Relaxed structures from a DFT study of these cases:
- an O vacancy with added F near the interface of HfO2 on Si(001)
- an O vacancy near the interface of HfO2 on Si(001)

They can include metastable forms and reference structures, such as a clean host or a free molecule. Learned potentials proposed many of the starting structures, and made any amorphous part.

A periodic cell (FH4Hf39O90Si104, charge -1), relaxed in r2SCAN:
238
Lattice="10.8885 0 0 0 10.8885 0 -0.3885 -0.5417 31.6355" pbc="T T T"
O 1.309 9.365 0.152
O 1.171 4.16 0.313
Si 7.625 8.408 0.355
Si 0.141 10.497 0.388
Si 5.334 10.74 0.417
Si 2.393 3.091 0.539
Si 7.447 3.188 0.735
Si 5.833 4.986 0.715
Si 10.857 5.214 0.667
Si 2.375 8.239 0.679
Si 1.227 1.323 1.674
Si 9.313 9.49 1.687
Si 6.53 1.347 1.839
Si 9.295 4.037 1.932
Si 3.975 4.115 1.922
Si 6.699 6.81 1.884
Si 3.913 9.518 1.874
Si 1.141 6.763 1.978
Si 8.006 -0.013 3.11
Si 10.721 2.609 3.145
Si 2.537 0.022 3.178
Si 5.276 8.132 3.216
Si 10.618 8.163 3.201
Si 5.213 2.665 3.281
Si 2.589 5.449 3.273
Si 8.041 5.48 3.297
Si 9.353 1.304 4.544
Si 1.193 4.016 4.53
Si 1.151 9.524 4.526
Si 6.662 9.514 4.526
Si 3.873 1.315 4.626
Si 6.625 4.064 4.577
Si 3.916 6.807 4.623
Si 9.383 6.804 4.656
Si 5.288 -0.048 5.921
Si 10.695 -0.04 5.933
Si 8.003 2.684 5.911
Si 10.758 5.394 5.93
Si 2.517 8.164 5.924
Si 7.985 8.163 5.947
Si 2.524 2.69 5.955
Si 5.268 5.412 5.957
Si 1.168 1.321 7.297
Si 6.643 1.318 7.294
Si 3.903 4.043 7.319
Si 9.373 4.04 7.274
Si 1.207 6.761 7.312
Si 6.638 6.784 7.296
Si 3.914 9.489 7.28
Si 9.352 9.491 7.323
Si 2.555 -0.038 8.629
Si 8.018 5.413 8.622
Si 7.989 -0.043 8.685
Si 5.276 2.671 8.665
Si 10.713 2.686 8.657
Si 2.558 5.402 8.696
Si 5.259 8.118 8.652
Si 10.713 8.111 8.67
Si 3.896 1.299 10.023
Si 9.369 1.327 10.025
Si 1.185 4.021 10.048
Si 6.666 4.06 9.982
Si 9.36 6.734 10.037
Si 3.943 6.752 10.047
Si 1.22 9.48 9.996
Si 6.606 9.468 10.034
Si 5.234 -0.064 11.4
Si -0.124 -0.036 11.351
Si 2.546 2.645 11.411
Si 8.018 2.72 11.355
Si 5.314 5.368 11.389
Si 10.724 5.381 11.42
Si 2.571 8.125 11.372
Si 7.954 8.068 11.379
Si 9.368 9.469 12.613
Si 6.6 1.389 12.652
Si 3.952 3.991 12.736
Si 1.251 6.744 12.731
Si 1.202 1.283 12.816
Si 9.369 4.016 12.806
Si 6.634 6.699 12.819
Si 3.886 9.452 12.806
Si 8.017 0.024 13.853
Si 10.71 8.118 13.98
Si 2.654 5.376 14.09
Si 2.542 -0.082 14.224
Si 5.271 2.638 14.155
Si -0.129 2.676 14.19
Si 8.006 5.331 14.213
Si 5.233 8.057 14.156
Si 6.711 9.555 15.173
Si 9.279 1.262 15.382
Si 9.494 6.717 15.411
Si 1.327 4.04 15.501
Si 1.117 9.379 15.486
Si 3.97 1.23 15.602
Si 6.61 3.968 15.603
Si 3.928 6.681 15.631
Si 8.135 8.278 16.441
Si 0.36 5.806 16.712
Si 2.002 7.565 16.684
Si 10.322 10.521 16.684
Si 5.587 -0.077 16.792
Si 7.694 2.257 16.82
Si 2.894 2.896 16.899
Si 5.131 5.13 17.067
O 6.947 7.487 17.19
O 9.177 9.395 17.238
O 6.639 1.081 17.349
O 4.017 3.96 17.52
H 8.362 2.831 18.015
O 5.091 9.796 18
H 2.211 7.968 18.093
O 10.602 0.297 18.156
O 0.001 5.319 18.205
O 2.3 2.303 18.294
O 5.695 5.665 18.508
Hf 5.993 7.829 18.93
O 7.738 8.761 19.288
Hf 1.037 1.319 19.523
Hf 9.23 10.075 19.532
O 3.986 7.869 19.615
O 1.82 10.273 19.624
O 4.354 1.063 19.801
O 10.621 2.787 19.829
O 8.55 6.002 19.75
Hf 3.812 9.989 19.792
O 8.098 0.874 19.91
Hf 10.126 4.796 19.955
O 5.948 2.972 20.065
Hf 3.899 3.121 20.307
O 10.338 8.575 20.288
O 2.494 4.56 20.453
Hf 6.838 4.85 20.482
O 8.536 3.71 20.682
O 6.475 6.956 20.661
Hf 6.235 0.98 20.777
O 5.639 9.785 20.767
O 10.591 0.328 20.852
O 4.835 4.955 21.128
Hf 3.407 6.559 21.142
Hf 8.318 7.693 21.077
O 2.11 1.958 21.163
Hf 9.241 1.938 21.381
O 0.384 5.279 21.504
Hf 0.961 9.553 21.521
O 8.446 9.715 21.486
O 1.653 7.615 21.606
O 3.124 10.035 21.746
O 7.345 1.95 22.191
Hf 1.642 3.877 22.259
O 3.868 2.967 22.373
O 9.222 6.337 22.369
O 4.445 7.568 22.404
O 5.051 0.692 22.504
O -0.192 2.782 22.615
O 6.939 4.846 22.554
Hf 5.074 9.349 22.864
O 3.049 5.411 22.959
Hf 0.226 6.798 22.989
O 10.536 8.818 23.039
Hf 3.189 0.95 23.058
O 7.485 7.93 23.064
O 1.193 0.001 23.309
Hf 5.059 4.447 23.325
O 9.19 0.735 23.368
Hf 8.617 9.583 23.51
O 6.797 10.414 23.605
F 1.94 2.452 23.856
Hf 7.854 6.06 23.979
O 0.87 5.074 24.057
Hf 7.143 1.428 24.182
Hf -0.034 1.503 24.228
O 3.484 10.036 24.194
O 1.708 7.704 24.376
O 5.899 2.972 24.503
O 5.746 5.96 24.535
O 9.948 6.733 24.803
O 5.331 8.703 24.847
Hf 2.643 5.996 24.977
O 3.699 4.245 25.14
O 3.875 1.297 25.16
O 8.559 4.509 25.221
Hf 1.595 9.58 25.21
O 0.267 2.959 25.566
O 8.702 9.676 25.578
O 8.514 1.754 25.688
O 0.783 0.487 25.811
Hf 10.525 4.905 25.784
O 7.666 7.064 25.808
Hf 4.709 10.345 25.917
O 6.335 0.609 25.954
Hf 5.714 7.254 26.15
Hf 4.341 2.853 26.314
O 3.674 6.931 26.468
Hf 9.377 7.873 26.519
O 1.443 5.715 26.58
O 0.293 8.827 26.626
O 2.945 9.613 26.765
Hf 7.856 3.359 26.88
O 5.946 4.106 26.911
Hf 7.904 -0.072 27.216
O 6.113 9.12 27.168
Hf 0.459 1.923 27.396
O 2.508 2.777 27.372
O 9.839 3.544 27.388
O 9.913 6.134 27.507
O 9.796 0.575 27.825
O 4.441 0.45 27.915
O 7.178 1.796 28.067
O 6.107 6.725 28.149
O 8.882 8.989 28.146
Hf 2.398 6.767 28.15
O 1.393 0.324 28.594
O 7.867 4.428 28.743
O 3.705 5.358 28.704
Hf -0.151 9.826 28.658
Hf 3.045 10.03 28.777
O 4.732 2.981 28.861
Hf 5.861 4.862 28.864
O 1.565 8.56 28.939
Hf 10.132 4.771 29.029
O 0.544 3.085 29.125
O 6.882 -0.425 29.156
Hf 2.534 3.694 29.162
O 1.235 5.483 29.215
O 4.223 8.435 29.206
Hf 6.234 8.504 29.177
Hf 5.659 1.21 29.263
O 7.483 7.424 30.463
O 10.174 10.279 30.52
O 4.425 -0.006 30.633
O 2.759 2.466 30.747
O 5.386 4.895 30.805
H 7.287 2.309 30.897
O 9.776 5.184 30.947
H 2.64 7.021 31.161
O 6.038 9.024 31.585

A periodic cell (FH4Hf39O90Si104, net moment 1 μB), relaxed in r2SCAN:
238
Lattice="10.8885 0 0 0 10.8885 0 -0.3885 -0.5417 31.6355" pbc="T T T"
O 6.404 9.51 0.005
O 1.306 9.371 0.164
O 1.151 4.121 0.341
Si 7.61 8.381 0.393
Si 0.142 10.513 0.378
Si 5.306 10.682 0.436
Si 2.393 3.076 0.553
Si 10.845 5.195 0.636
Si 7.418 3.226 0.686
Si 5.791 5.043 0.684
Si 2.366 8.239 0.683
Si 1.213 1.327 1.686
Si 9.302 9.507 1.672
Si 6.501 1.371 1.791
Si 3.958 4.144 1.915
Si 9.258 4.054 1.913
Si 6.683 6.805 1.923
Si 3.884 9.509 1.907
Si 1.11 6.763 1.954
Si 7.981 0.015 3.078
Si 10.695 2.629 3.128
Si 2.515 0.034 3.189
Si 5.259 8.14 3.235
Si 10.6 8.178 3.183
Si 5.199 2.687 3.257
Si 2.563 5.469 3.262
Si 8.03 5.485 3.311
Si 9.325 1.325 4.52
Si 1.167 4.037 4.511
Si 1.127 9.534 4.517
Si 6.646 9.546 4.509
Si 3.859 1.343 4.609
Si 6.606 4.072 4.571
Si 3.887 6.821 4.621
Si 9.367 6.83 4.646
Si 5.271 -0.015 5.908
Si 10.667 -0.016 5.913
Si 2.503 2.719 5.938
Si 7.983 2.704 5.904
Si 5.245 5.431 5.947
Si 10.741 5.421 5.92
Si 2.493 8.188 5.92
Si 7.965 8.196 5.932
Si 1.144 1.348 7.268
Si 6.622 1.346 7.282
Si 3.879 4.07 7.302
Si 9.352 4.069 7.254
Si 1.185 6.788 7.3
Si 6.615 6.815 7.272
Si 3.892 9.522 7.259
Si 9.329 9.523 7.306
Si 2.529 -0.003 8.61
Si 10.695 2.72 8.638
Si 7.994 5.448 8.603
Si 5.236 8.155 8.633
Si 7.968 -0.008 8.675
Si 5.255 2.705 8.652
Si 2.538 5.436 8.685
Si 10.69 8.148 8.656
Si 3.868 1.339 9.995
Si 9.349 1.368 10.002
Si 1.163 4.058 10.025
Si 6.64 4.101 9.961
Si 3.919 6.794 10.024
Si 9.337 6.771 10.011
Si 1.195 9.518 9.974
Si 6.583 9.504 10.011
Si 10.741 0.009 11.335
Si 8.001 2.77 11.338
Si 5.207 -0.021 11.376
Si 2.527 2.692 11.395
Si 5.29 5.417 11.374
Si 10.703 5.426 11.401
Si 7.927 8.106 11.36
Si 2.543 8.167 11.358
Si 6.567 1.442 12.609
Si 9.346 9.503 12.58
Si 3.924 4.05 12.714
Si 1.228 6.781 12.714
Si 1.179 1.336 12.786
Si 9.349 4.074 12.784
Si 6.611 6.743 12.801
Si 3.863 9.499 12.776
Si 7.979 0.063 13.811
Si 10.676 8.156 13.966
Si 5.264 2.713 14.128
Si 2.632 5.43 14.098
Si 5.199 8.099 14.14
Si 2.526 -0.021 14.191
Si -0.144 2.741 14.165
Si 7.983 5.385 14.208
Si 6.659 9.615 15.131
Si 9.23 1.339 15.303
Si 9.453 6.775 15.415
Si 1.107 9.428 15.432
Si 3.95 1.323 15.536
Si 1.288 4.109 15.502
Si 6.584 4.039 15.6
Si 3.908 6.741 15.637
Si 8.081 8.357 16.441
Si 10.308 -0.279 16.564
Si 5.538 0.006 16.746
Si 0.326 5.876 16.748
Si 1.973 7.634 16.671
Si 7.675 2.316 16.794
Si 2.891 2.973 16.883
Si 5.133 5.219 17.105
O 9.152 9.496 17.17
O 6.621 1.131 17.303
O 6.923 7.655 17.284
O 4.013 4.031 17.526
O 4.979 9.91 17.924
O 10.569 0.418 18.018
H 8.367 2.857 17.987
H 2.166 8.066 18.07
O 2.321 2.314 18.249
O -0.001 5.407 18.247
O 5.724 5.757 18.523
Hf 5.982 7.99 19.061
Hf 9.218 10.225 19.322
O 7.741 8.942 19.358
Hf 0.996 1.394 19.475
O 3.92 7.901 19.542
O 1.679 10.292 19.507
O 10.553 2.822 19.737
Hf 3.68 10.009 19.696
O 8.59 6.11 19.82
O 8.075 0.899 19.871
O 4.327 1.074 19.9
O 5.982 3.009 20.041
Hf 10.132 4.832 20.012
Hf 3.938 3.182 20.226
O 10.136 8.726 20.261
O 2.49 4.57 20.457
Hf 6.859 4.942 20.476
O 5.519 9.725 20.575
O 8.524 3.761 20.695
O 6.549 7.113 20.748
O 10.49 0.359 20.773
Hf 6.236 0.921 20.768
O 4.831 5.063 21.038
O 2.085 1.966 21.064
Hf 3.323 6.614 21.104
Hf 8.434 7.831 21.176
Hf 9.211 1.979 21.394
O 1.521 7.624 21.501
Hf 0.867 9.551 21.462
O 0.386 5.238 21.578
O 2.956 10.06 21.611
O 7.694 9.822 21.825
O 7.316 1.918 22.198
O 3.985 2.931 22.241
Hf 1.718 3.808 22.341
O 4.446 7.656 22.295
O 9.177 6.306 22.39
O -0.184 2.801 22.511
O 6.92 4.914 22.508
O 5.23 0.461 22.597
Hf 5.745 9.084 22.72
Hf 3.195 0.842 22.756
O 10.198 8.693 22.797
O 3.022 5.513 22.889
Hf 0.202 6.74 23.002
O 1.095 -0.278 23.245
Hf 4.997 4.608 23.2
O 7.457 7.925 23.236
O 9.234 0.732 23.358
O 2.051 2.248 23.727
Hf 8.646 9.715 23.713
Hf 7.914 5.973 24.044
Hf 0.185 1.46 24.057
Hf 6.804 1.459 24.133
O 0.937 5.042 24.129
O 1.671 7.822 24.226
O 5.788 3.169 24.337
O 6.723 10.327 24.321
O 3.35 -0.257 24.478
O 5.833 5.951 24.538
O 5.027 8.566 24.727
O 9.981 6.636 24.818
O 3.621 4.365 25.005
Hf 2.666 6.177 24.972
O 8.563 4.423 25.311
Hf 1.673 9.622 25.255
O -0.093 2.775 25.455
O 5.226 1.233 25.601
O 8.874 9.59 25.693
O 0.861 0.49 25.771
O 7.979 1.486 25.778
Hf -0.306 4.795 25.815
O 7.761 7.054 25.838
Hf 4.797 10.217 25.914
Hf 4.421 2.999 26.136
Hf 5.794 7.251 26.097
O 1.408 6.269 26.507
O 3.828 6.83 26.493
Hf 9.524 7.744 26.587
O 0.349 8.861 26.686
O 3.068 9.475 26.777
O 5.912 3.995 26.948
Hf 7.862 3.236 26.971
O 6.273 9.156 27.045
F 1.175 4.023 27.054
Hf 8.079 -0.196 27.346
Hf 0.541 1.883 27.328
O 2.859 2.422 27.368
O 9.783 3.294 27.537
O 9.95 5.946 27.537
O 9.896 0.497 27.811
O 4.601 0.221 27.978
O 7.188 1.594 28.085
Hf 2.515 6.722 28.149
O 6.199 6.67 28.09
O 8.99 8.877 28.208
O 3.774 5.138 28.491
O 1.495 0.222 28.556
Hf -0.016 9.746 28.682
O 7.764 4.253 28.783
Hf 3.14 9.94 28.815
Hf 5.865 4.815 28.926
Hf 10.403 4.6 29.034
O 1.643 8.473 28.995
Hf 2.698 3.494 29.094
O 4.296 8.28 29.147
O 0.71 2.884 29.167
O 4.9 2.892 29.213
O 1.401 5.382 29.245
Hf 6.309 8.395 29.162
O 7.002 10.307 29.243
Hf 5.725 1.077 29.321
O 7.467 7.359 30.512
O 10.213 10.304 30.509
O 4.378 -0.152 30.626
O 2.8 2.404 30.803
O 5.283 5.106 30.832
H 7.363 2.317 30.887
O 9.824 5.106 30.867
H 2.658 7.029 31.18

A periodic cell (FH4Hf39O90Si104, charge -1), relaxed in r2SCAN:
238
Lattice="10.8885 0 0 0 10.8885 0 -0.3885 -0.5417 31.6355" pbc="T T T"
O 1.31 9.366 0.16
O 1.156 4.117 0.332
Si 7.612 8.374 0.394
Si 0.147 10.508 0.382
Si 5.308 10.674 0.437
Si 2.397 3.07 0.555
Si 10.851 5.189 0.638
Si 7.42 3.22 0.69
Si 5.793 5.038 0.689
Si 2.368 8.234 0.688
Si 1.218 1.321 1.69
Si 9.305 9.5 1.673
Si 6.505 1.362 1.793
Si 9.264 4.047 1.915
Si 3.961 4.137 1.918
Si 6.686 6.799 1.924
Si 3.888 9.502 1.912
Si 1.113 6.757 1.959
Si 7.986 0.008 3.08
Si 10.7 2.623 3.132
Si 2.52 0.028 3.194
Si 5.264 8.133 3.24
Si 10.604 8.171 3.186
Si 5.203 2.679 3.259
Si 2.569 5.463 3.266
Si 8.036 5.478 3.312
Si 9.328 1.321 4.527
Si 1.171 4.033 4.519
Si 1.129 9.53 4.525
Si 6.65 9.541 4.516
Si 3.862 1.339 4.617
Si 6.608 4.068 4.574
Si 3.889 6.817 4.628
Si 9.37 6.824 4.651
Si 5.275 -0.021 5.912
Si 10.671 -0.021 5.916
Si 2.508 2.714 5.943
Si 7.987 2.699 5.906
Si 10.745 5.417 5.924
Si 2.498 8.182 5.924
Si 7.97 8.19 5.936
Si 5.249 5.425 5.95
Si 1.145 1.346 7.277
Si 6.624 1.343 7.289
Si 3.882 4.067 7.312
Si 9.353 4.066 7.261
Si 1.187 6.786 7.309
Si 6.616 6.812 7.279
Si 3.894 9.52 7.267
Si 9.331 9.52 7.313
Si 2.533 -0.005 8.612
Si 10.697 2.716 8.641
Si 7.997 5.445 8.605
Si 5.239 8.151 8.636
Si 7.972 -0.012 8.676
Si 5.259 2.701 8.655
Si 2.542 5.433 8.687
Si 10.693 8.145 8.659
Si 3.869 1.336 10.004
Si 9.349 1.366 10.01
Si 1.163 4.057 10.032
Si 6.643 4.1 9.969
Si 3.921 6.793 10.035
Si 9.337 6.77 10.019
Si 1.198 9.517 9.982
Si 6.584 9.503 10.018
Si 10.745 0.006 11.335
Si 8.003 2.767 11.338
Si 5.21 -0.022 11.375
Si 2.528 2.691 11.393
Si 5.292 5.414 11.375
Si 10.705 5.424 11.4
Si 7.929 8.102 11.358
Si 2.546 8.167 11.361
Si 6.569 1.442 12.618
Si 9.343 9.505 12.584
Si 3.923 4.049 12.722
Si 1.226 6.783 12.721
Si 1.181 1.337 12.792
Si 9.351 4.073 12.79
Si 6.611 6.743 12.807
Si 3.867 9.499 12.785
Si 7.978 0.062 13.801
Si 10.675 8.156 13.96
Si 5.26 2.71 14.126
Si 2.633 5.43 14.094
Si 5.204 8.1 14.14
Si 2.529 -0.019 14.191
Si -0.138 2.742 14.166
Si 7.987 5.385 14.204
Si 6.672 9.61 15.14
Si 9.232 1.332 15.298
Si 9.458 6.774 15.421
Si 1.108 9.428 15.428
Si 1.299 4.108 15.515
Si 3.952 1.319 15.555
Si 6.586 4.036 15.6
Si 3.911 6.737 15.639
Si 8.093 8.353 16.427
Si 10.313 -0.28 16.555
Si 5.544 0.002 16.737
Si 0.328 5.872 16.737
Si 1.971 7.629 16.663
Si 7.676 2.309 16.783
Si 2.9 2.973 16.884
Si 5.138 5.216 17.101
O 9.162 9.494 17.18
O 6.626 1.127 17.313
O 6.943 7.656 17.296
O 4.023 4.028 17.552
O 4.992 9.908 17.936
O 10.576 0.425 18.013
H 8.373 2.853 17.973
H 2.155 8.064 18.064
O -0.004 5.414 18.246
O 2.336 2.331 18.272
O 5.732 5.759 18.524
Hf 5.984 7.997 19.042
Hf 9.219 10.228 19.307
O 7.735 8.955 19.37
Hf 0.993 1.396 19.463
O 3.92 7.905 19.544
O 1.68 10.296 19.509
O 10.553 2.826 19.74
Hf 3.682 10.011 19.688
O 8.589 6.121 19.826
O 8.074 0.898 19.875
O 4.32 1.079 19.905
O 5.973 3.013 20.041
Hf 10.13 4.839 19.999
Hf 3.926 3.187 20.195
O 10.131 8.734 20.262
O 2.482 4.577 20.454
Hf 6.851 4.953 20.461
O 5.511 9.737 20.586
O 8.515 3.766 20.678
O 6.543 7.122 20.744
O 10.488 0.364 20.769
Hf 6.232 0.931 20.764
O 4.824 5.071 21.028
O 2.076 1.969 21.063
Hf 3.322 6.621 21.097
Hf 8.425 7.837 21.172
Hf 9.209 1.988 21.381
O 1.516 7.63 21.5
Hf 0.865 9.559 21.457
O 0.377 5.242 21.574
O 2.954 10.066 21.61
O 7.68 9.827 21.837
O 7.317 1.928 22.195
O 3.976 2.941 22.225
Hf 1.715 3.811 22.33
O 4.441 7.658 22.297
O 9.172 6.313 22.393
O -0.19 2.806 22.51
O 6.913 4.921 22.5
O 5.231 0.478 22.601
Hf 3.196 0.854 22.743
Hf 5.739 9.09 22.715
O 10.194 8.698 22.799
O 3.017 5.516 22.885
Hf 0.197 6.745 22.996
O 1.089 -0.275 23.244
Hf 4.99 4.61 23.187
O 7.449 7.927 23.239
O 9.228 0.734 23.36
O 2.049 2.253 23.722
Hf 8.641 9.717 23.712
Hf 0.182 1.464 24.05
Hf 7.906 5.976 24.039
Hf 6.799 1.462 24.126
O 0.933 5.048 24.126
O 1.669 7.827 24.224
O 5.779 3.17 24.328
O 6.713 10.331 24.327
O 3.351 -0.248 24.473
O 5.827 5.951 24.536
O 5.02 8.566 24.729
O 9.978 6.639 24.818
O 3.615 4.367 25.001
Hf 2.663 6.18 24.967
Hf 1.674 9.628 25.247
O 8.558 4.425 25.309
O -0.099 2.777 25.451
O 5.226 1.239 25.606
O 8.864 9.59 25.694
O 0.86 0.495 25.767
O 7.973 1.488 25.777
Hf -0.311 4.798 25.811
O 7.757 7.053 25.839
Hf 4.797 10.221 25.909
Hf 4.418 3.003 26.133
Hf 5.791 7.252 26.095
O 1.407 6.272 26.506
O 3.826 6.829 26.492
Hf 9.523 7.747 26.583
O 0.345 8.866 26.677
O 3.067 9.48 26.773
O 5.911 3.997 26.944
Hf 7.859 3.236 26.969
F 1.172 4.025 27.047
O 6.269 9.157 27.046
Hf 8.075 -0.196 27.346
Hf 0.538 1.885 27.323
O 2.856 2.424 27.365
O 9.78 3.295 27.535
O 9.948 5.948 27.536
O 9.893 0.498 27.808
O 4.601 0.221 27.98
O 7.188 1.595 28.088
Hf 2.515 6.723 28.147
O 6.195 6.672 28.091
O 8.991 8.878 28.207
O 3.773 5.136 28.49
O 1.495 0.223 28.552
Hf -0.018 9.748 28.681
O 7.761 4.253 28.78
Hf 3.139 9.941 28.812
Hf 5.863 4.815 28.928
Hf 10.404 4.601 29.033
O 1.639 8.473 28.987
Hf 2.697 3.492 29.096
O 4.288 8.275 29.141
O 0.709 2.884 29.161
O 4.899 2.89 29.207
O 1.401 5.381 29.242
Hf 6.303 8.394 29.169
O 7.002 10.306 29.242
Hf 5.724 1.077 29.326
O 7.467 7.354 30.509
O 10.22 10.3 30.509
O 4.378 -0.159 30.624
O 2.799 2.397 30.798
O 5.285 5.097 30.832
H 7.356 2.311 30.888
O 9.829 5.101 30.867
H 2.658 7.025 31.182
O 6.014 8.96 31.627

A periodic cell (FH4Hf39O90Si104, charge -1), relaxed in r2SCAN:
238
Lattice="10.8885 0 0 0 10.8885 0 -0.3885 -0.5417 31.6355" pbc="T T T"
O 6.419 9.527 0.035
O 1.324 9.351 0.182
O 1.134 4.116 0.323
Si 7.6 8.368 0.359
Si 0.146 10.479 0.376
Si 5.331 10.698 0.464
Si 2.361 3.054 0.562
Si 7.435 3.218 0.725
Si 5.811 5.032 0.718
Si 10.844 5.198 0.666
Si 2.389 8.226 0.701
Si 1.201 1.303 1.695
Si 9.305 9.473 1.661
Si 6.526 1.362 1.827
Si 9.275 4.046 1.948
Si 3.956 4.119 1.905
Si 6.701 6.803 1.931
Si 3.903 9.507 1.917
Si 1.133 6.751 1.973
Si 8.005 -0.009 3.086
Si 2.523 0.022 3.196
Si 10.704 2.611 3.151
Si 5.274 8.133 3.245
Si 10.613 8.165 3.188
Si 5.207 2.68 3.267
Si 2.582 5.448 3.271
Si 8.042 5.483 3.328
Si 9.336 1.305 4.538
Si 1.183 4.023 4.527
Si 1.135 9.524 4.528
Si 6.662 9.534 4.522
Si 3.867 1.333 4.619
Si 6.612 4.069 4.582
Si 3.902 6.809 4.629
Si 9.384 6.821 4.661
Si 5.284 -0.026 5.912
Si 10.683 -0.029 5.926
Si 7.992 2.691 5.907
Si 10.757 5.409 5.929
Si 2.507 8.174 5.922
Si 7.982 8.184 5.943
Si 2.519 2.706 5.95
Si 5.258 5.422 5.959
Si 1.156 1.338 7.283
Si 6.632 1.337 7.291
Si 3.892 4.061 7.317
Si 9.362 4.057 7.26
Si 1.198 6.779 7.311
Si 6.628 6.805 7.285
Si 3.904 9.511 7.266
Si 9.342 9.513 7.32
Si 2.544 -0.015 8.613
Si 10.707 2.709 8.642
Si 8.009 5.436 8.606
Si 5.248 8.145 8.637
Si 7.981 -0.018 8.678
Si 5.269 2.694 8.658
Si 2.552 5.426 8.69
Si 10.704 8.136 8.661
Si 3.88 1.328 10.003
Si 9.36 1.358 10.011
Si 1.174 4.05 10.032
Si 6.655 4.091 9.97
Si 3.933 6.785 10.036
Si 9.348 6.761 10.019
Si 1.209 9.509 9.983
Si 6.594 9.495 10.018
Si -0.133 -0.002 11.334
Si 8.016 2.759 11.338
Si 5.22 -0.03 11.373
Si 2.539 2.683 11.39
Si 5.305 5.406 11.373
Si 10.717 5.417 11.4
Si 7.941 8.094 11.357
Si 2.558 8.158 11.361
Si 6.581 1.432 12.614
Si 9.353 9.497 12.583
Si 3.936 4.04 12.718
Si 1.237 6.776 12.721
Si 1.192 1.329 12.789
Si 9.363 4.067 12.787
Si 6.624 6.734 12.805
Si 3.879 9.491 12.782
Si 7.984 0.05 13.8
Si 10.685 8.149 13.959
Si 5.276 2.701 14.119
Si 2.647 5.422 14.088
Si 5.217 8.091 14.133
Si 2.543 -0.026 14.186
Si -0.128 2.734 14.16
Si 8.001 5.377 14.204
Si 6.683 9.595 15.143
Si 9.24 1.326 15.288
Si 9.47 6.767 15.423
Si 1.121 9.422 15.423
Si 3.971 1.308 15.545
Si 1.313 4.097 15.505
Si 6.6 4.025 15.596
Si 3.926 6.732 15.63
Si 8.106 8.346 16.435
Si 10.325 -0.283 16.543
Si 5.555 -0.013 16.739
Si 0.349 5.866 16.724
Si 1.989 7.625 16.654
Si 7.687 2.296 16.782
Si 2.92 2.963 16.866
Si 5.151 5.21 17.09
O 9.174 9.494 17.179
O 6.644 1.107 17.311
O 6.97 7.667 17.332
O 4.032 4.028 17.525
O 4.996 9.897 17.941
O 10.581 0.438 17.995
H 8.388 2.839 17.971
H 2.174 8.059 18.055
O 2.364 2.302 18.245
O 0.027 5.409 18.235
O 5.75 5.75 18.511
Hf 5.987 7.986 19.069
Hf 9.233 10.25 19.291
Hf 1.013 1.395 19.441
O 7.727 8.994 19.401
O 1.685 10.291 19.49
O 3.908 7.864 19.559
Hf 3.682 9.994 19.677
O 10.605 2.836 19.766
O 8.617 6.135 19.817
O 8.106 0.915 19.884
O 4.365 1.034 19.951
O 5.997 3.001 20.043
Hf 10.157 4.845 19.987
Hf 3.966 3.152 20.226
O 10.137 8.747 20.241
Hf 6.885 4.929 20.415
O 2.52 4.568 20.483
O 8.544 3.749 20.63
O 5.483 9.68 20.615
O 6.569 7.106 20.748
O 10.503 0.373 20.768
Hf 6.287 0.842 20.81
O 2.116 1.96 21.015
O 4.852 5.093 21.017
Hf 3.306 6.615 21.116
Hf 8.439 7.857 21.158
Hf 9.231 1.999 21.414
O 0.412 5.255 21.546
O 1.518 7.635 21.549
Hf 0.842 9.567 21.461
O 2.93 10.027 21.592
O 7.6 9.954 21.864
O 7.319 1.926 22.245
O 3.999 2.941 22.229
Hf 1.719 3.78 22.311
O 4.429 7.643 22.302
O 6.998 4.833 22.44
O 9.19 6.326 22.36
O 5.246 0.465 22.63
O -0.2 2.82 22.559
Hf 3.216 0.787 22.711
O 10.152 8.714 22.773
Hf 5.721 9.072 22.776
O 3.056 5.432 22.985
Hf 0.198 6.752 22.995
Hf 5.075 4.71 23.105
O 7.51 8 23.193
O 1.065 -0.35 23.285
O 9.288 0.747 23.356
O 2.005 2.11 23.577
Hf 8.625 9.774 23.708
Hf 7.95 6.008 23.995
Hf 0.218 1.423 24.098
Hf 6.669 1.514 24.145
O 0.812 5.043 24.061
O 5.97 6.171 24.188
O 1.62 7.69 24.333
O 3.376 -0.363 24.414
O 5.624 3.256 24.35
O 6.676 10.383 24.394
O 9.927 6.657 24.837
O 5.028 8.545 24.779
F 2.749 3.764 25.009
Hf 2.561 5.97 25.058
O 8.522 4.391 25.266
Hf 1.71 9.542 25.276
O 0.248 2.827 25.537
O 5.077 1.335 25.624
O 4.39 5.241 25.604
O 8.862 9.618 25.694
O 0.82 0.394 25.796
O 7.901 1.532 25.762
Hf 10.517 4.779 25.789
O 7.608 7.032 25.841
Hf 4.817 10.258 25.939
Hf 5.549 7.019 25.987
Hf 4.354 3.198 26.113
O 3.384 7.236 26.524
Hf 9.376 7.758 26.561
O 1.408 5.573 26.652
O 0.353 8.704 26.722
O 3.051 9.733 26.82
Hf 7.87 3.225 26.982
O 5.971 3.91 27.059
O 6.272 9.234 27.075
Hf 8.022 -0.198 27.384
Hf 0.561 1.825 27.373
O 2.697 2.685 27.396
O 9.86 3.398 27.403
O 9.902 6.004 27.531
O 9.879 0.503 27.809
O 4.61 0.335 28.037
O 6.077 6.655 28.03
O 7.256 1.628 28.158
Hf 2.407 6.724 28.205
O 8.944 8.903 28.211
O 1.46 0.261 28.593
O 3.753 5.265 28.61
Hf -0.026 9.726 28.652
O 7.878 4.321 28.813
Hf 3.157 10.021 28.852
Hf 10.225 4.66 29.045
Hf 5.902 4.841 28.966
O 1.663 8.521 29.026
O 0.642 2.994 29.077
Hf 6.293 8.42 29.085
Hf 2.633 3.603 29.184
O 4.312 8.389 29.194
O 4.883 2.961 29.273
O 1.283 5.383 29.296
O 6.983 10.339 29.28
Hf 5.737 1.145 29.383
O 7.42 7.357 30.463
O 10.228 10.243 30.493
O 4.404 -0.078 30.677
O 2.712 2.367 30.778
H 7.374 2.321 30.918
O 5.352 5.115 30.867
O 9.778 5.138 30.926
H 2.675 7.018 31.188
